Relaxed surfaces of LiMnI3 (R-3)

Miller indices refer to the conventional cell with roughly a = 7.2 Å, c = 20.6 Å. A slab's termination, or an adsorbate's site, needn't be the most stable one. Unless it was free, the lattice is the bulk crystal's, which may come from another functional.

A (01-15) slab (36 I, 12 Li and 12 Mn atoms), relaxed in r2SCAN with the first 24 atoms held:
60
Lattice="7.3327 0 0 0 25.16 0 0 0 24.9494" pbc="T T F"
I 4.896 8.071 10.573
I 1.23 20.651 10.573
I 6.103 1.061 10.944
I 2.436 13.641 10.944
Li 0 3.843 11.591
I 1.327 6.455 11.611
Li 3.666 16.423 11.591
I 4.994 19.035 11.611
Mn 0 9.026 11.826
Mn 3.666 21.606 11.826
I 6.224 11.707 12.187
I 2.557 24.287 12.187
I 4.775 4.662 12.762
I 1.109 17.242 12.762
Mn 3.666 7.343 13.123
Mn 0 19.923 13.123
I 2.339 9.915 13.339
I 6.005 22.495 13.339
Li 3.666 12.526 13.358
Li 0 25.106 13.358
I 1.23 2.728 14.005
I 4.896 15.308 14.005
I 6.103 8.299 14.377
I 2.436 20.879 14.377
I 5.123 0.924 6.953
I 1.457 13.504 6.953
I 4.991 11.899 8.049
I 1.324 24.479 8.049
Mn 7.256 1.792 8.519
Mn 3.59 14.372 8.519
I 6.5 4.474 8.677
I 2.834 17.054 8.677
Mn 3.767 0.098 9.228
Mn 0.1 12.678 9.228
I 1.124 10.003 9.342
I 4.791 22.583 9.342
I 2.477 2.645 9.765
I 6.143 15.225 9.765
Li 4.168 4.916 10.025
Li 0.502 17.496 10.025
Li 3.707 10.668 10.294
Li 0.04 23.248 10.294
Li 7.292 5.702 14.656
Li 3.626 18.282 14.656
Li 6.831 11.453 14.924
Li 3.164 24.033 14.924
I 4.856 1.144 15.184
I 1.19 13.724 15.184
I 2.542 6.366 15.607
I 6.208 18.946 15.607
Mn 3.566 3.691 15.721
Mn 7.232 16.271 15.721
I 4.499 11.896 16.273
I 0.833 24.476 16.273
Mn 0.077 1.997 16.43
Mn 3.743 14.577 16.43
I 6.008 4.471 16.9
I 2.342 17.051 16.9
I 2.21 2.865 17.996
I 5.876 15.445 17.996

A (01-15) slab with CO added as an adsorbate (1 C, 36 I, 12 Li, 12 Mn and 1 O atoms, net moment 6 μB), relaxed in r2SCAN with the first 30 atoms held:
62
Lattice="7.3327 0 0 0 25.16 0 0 0 24.9494" pbc="T T F"
I 5.123 0.924 5.703
I 1.457 13.504 5.703
I 4.991 11.899 6.799
I 1.324 24.479 6.799
Mn 7.256 1.792 7.269
Mn 3.59 14.372 7.269
I 6.5 4.474 7.427
I 2.834 17.054 7.427
Mn 3.767 0.098 7.978
Mn 0.1 12.678 7.978
I 1.124 10.003 8.092
I 4.791 22.583 8.092
I 2.477 2.645 8.515
I 6.143 15.225 8.515
Li 4.168 4.916 8.775
Li 0.502 17.496 8.775
Li 3.707 10.668 9.044
Li 0.04 23.248 9.044
I 4.896 8.071 9.323
I 1.23 20.651 9.323
I 6.103 1.061 9.694
I 2.436 13.641 9.694
Li 0 3.843 10.341
Li 3.666 16.423 10.341
I 1.327 6.455 10.361
I 4.994 19.035 10.361
Mn 0 9.026 10.576
Mn 3.666 21.606 10.576
I 6.224 11.707 10.937
I 2.557 24.287 10.937
I 4.916 4.697 11.59
I 1.254 17.245 11.601
Mn 3.731 7.38 11.912
Mn 0.053 19.943 11.904
I 2.396 9.953 12.076
I 6.071 22.524 12.062
Li 0.112 25.103 12.344
Li 3.758 12.504 12.398
I 1.375 2.87 12.622
I 5.061 15.42 12.62
I 6.178 8.319 13.187
I 2.49 20.868 13.172
Li 0.114 5.724 13.288
Li 3.765 18.299 13.305
Li 7.014 11.433 13.61
Li 3.404 24.044 13.723
I 5.068 1.244 13.87
I 1.365 13.738 13.91
Mn 3.714 3.804 14.358
I 2.64 6.458 14.373
Mn 0.096 16.344 14.358
I 6.303 19.005 14.364
Mn 0.189 2.118 15.006
I 4.71 11.981 15.036
I 0.986 24.653 15.008
Mn 3.948 14.682 15.084
C 4.418 23.022 15.393
I 6.18 4.492 15.58
I 2.512 17.099 15.611
O 4.893 22.522 16.28
I 2.295 2.903 16.554
I 6.076 15.526 16.649

A (01-15) slab with CO added as an adsorbate (1 C, 36 I, 12 Li, 12 Mn and 1 O atoms), relaxed in r2SCAN with the first 30 atoms held:
62
Lattice="7.3327 0 0 0 25.16 0 0 0 24.9494" pbc="T T F"
I 5.123 0.924 5.703
I 1.457 13.504 5.703
I 4.991 11.899 6.799
I 1.324 24.479 6.799
Mn 7.256 1.792 7.269
Mn 3.59 14.372 7.269
I 6.5 4.474 7.427
I 2.834 17.054 7.427
Mn 3.767 0.098 7.978
Mn 0.1 12.678 7.978
I 1.124 10.003 8.092
I 4.791 22.583 8.092
I 2.477 2.645 8.515
I 6.143 15.225 8.515
Li 4.168 4.916 8.775
Li 0.502 17.496 8.775
Li 3.707 10.668 9.044
Li 0.04 23.248 9.044
I 4.896 8.071 9.323
I 1.23 20.651 9.323
I 6.103 1.061 9.694
I 2.436 13.641 9.694
Li 0 3.843 10.341
Li 3.666 16.423 10.341
I 1.327 6.455 10.361
I 4.994 19.035 10.361
Mn 0 9.026 10.576
Mn 3.666 21.606 10.576
I 6.224 11.707 10.937
I 2.557 24.287 10.937
I 4.93 4.703 11.602
I 1.255 17.245 11.601
Mn 3.732 7.385 11.91
Mn 0.057 19.943 11.902
I 2.397 9.954 12.075
I 6.072 22.523 12.061
Li 3.759 12.503 12.396
Li 0.111 25.091 12.367
I 1.402 2.87 12.614
I 5.063 15.421 12.62
I 6.179 8.33 13.187
I 2.494 20.865 13.172
Li 0.119 5.749 13.295
Li 3.772 18.298 13.301
Li 7.014 11.435 13.611
Li 3.4 24.022 13.724
I 5.034 1.235 13.865
I 1.367 13.738 13.908
Mn 3.77 3.81 14.361
I 2.648 6.458 14.369
Mn 0.098 16.346 14.356
I 6.306 19.007 14.364
I 4.709 11.982 15.036
I 0.989 24.595 15.033
Mn 0.269 2.15 15.068
Mn 3.948 14.683 15.081
C 4.415 23.022 15.407
I 6.188 4.568 15.614
I 2.514 17.099 15.609
O 4.878 22.537 16.308
I 2.413 2.961 16.639
I 6.079 15.525 16.646

A (01-15) slab (36 I, 12 Li and 12 Mn atoms), relaxed in r2SCAN with the first 30 atoms held:
60
Lattice="7.3327 0 0 0 25.16 0 0 0 24.9494" pbc="T T F"
I 5.123 0.924 5.703
I 1.457 13.504 5.703
I 4.991 11.899 6.799
I 1.324 24.479 6.799
Mn 7.256 1.792 7.269
Mn 3.59 14.372 7.269
I 6.5 4.474 7.427
I 2.834 17.054 7.427
Mn 3.767 0.098 7.978
Mn 0.1 12.678 7.978
I 1.124 10.003 8.092
I 4.791 22.583 8.092
I 2.477 2.645 8.515
I 6.143 15.225 8.515
Li 4.168 4.916 8.775
Li 0.502 17.496 8.775
Li 3.707 10.668 9.044
Li 0.04 23.248 9.044
I 4.896 8.071 9.323
I 1.23 20.651 9.323
I 6.103 1.061 9.694
I 2.436 13.641 9.694
Li 0 3.843 10.341
Li 3.666 16.423 10.341
I 1.327 6.455 10.361
I 4.994 19.035 10.361
Mn 0 9.026 10.576
Mn 3.666 21.606 10.576
I 6.224 11.707 10.937
I 2.557 24.287 10.937
I 4.932 4.682 11.604
I 1.265 17.261 11.603
Mn 3.733 7.375 11.915
Mn 0.064 19.956 11.917
I 2.398 9.948 12.079
I 6.061 22.528 12.086
Li 3.761 12.501 12.4
Li 0.102 25.08 12.406
I 1.41 2.844 12.615
I 5.074 15.422 12.613
I 6.18 8.319 13.186
I 2.512 20.897 13.188
Li 0.118 5.739 13.306
Li 3.783 18.318 13.306
Li 7.022 11.44 13.61
Li 3.367 24.025 13.614
I 5.051 1.16 13.903
I 1.377 13.74 13.9
Mn 3.778 3.77 14.356
I 2.656 6.429 14.368
Mn 0.108 16.35 14.355
I 6.319 19.007 14.368
I 4.718 11.983 15.034
I 1.063 24.562 15.04
Mn 0.298 2.103 15.076
Mn 3.962 14.686 15.075
I 6.197 4.521 15.607
I 2.527 17.098 15.607
I 2.426 2.948 16.645
I 6.091 15.522 16.643
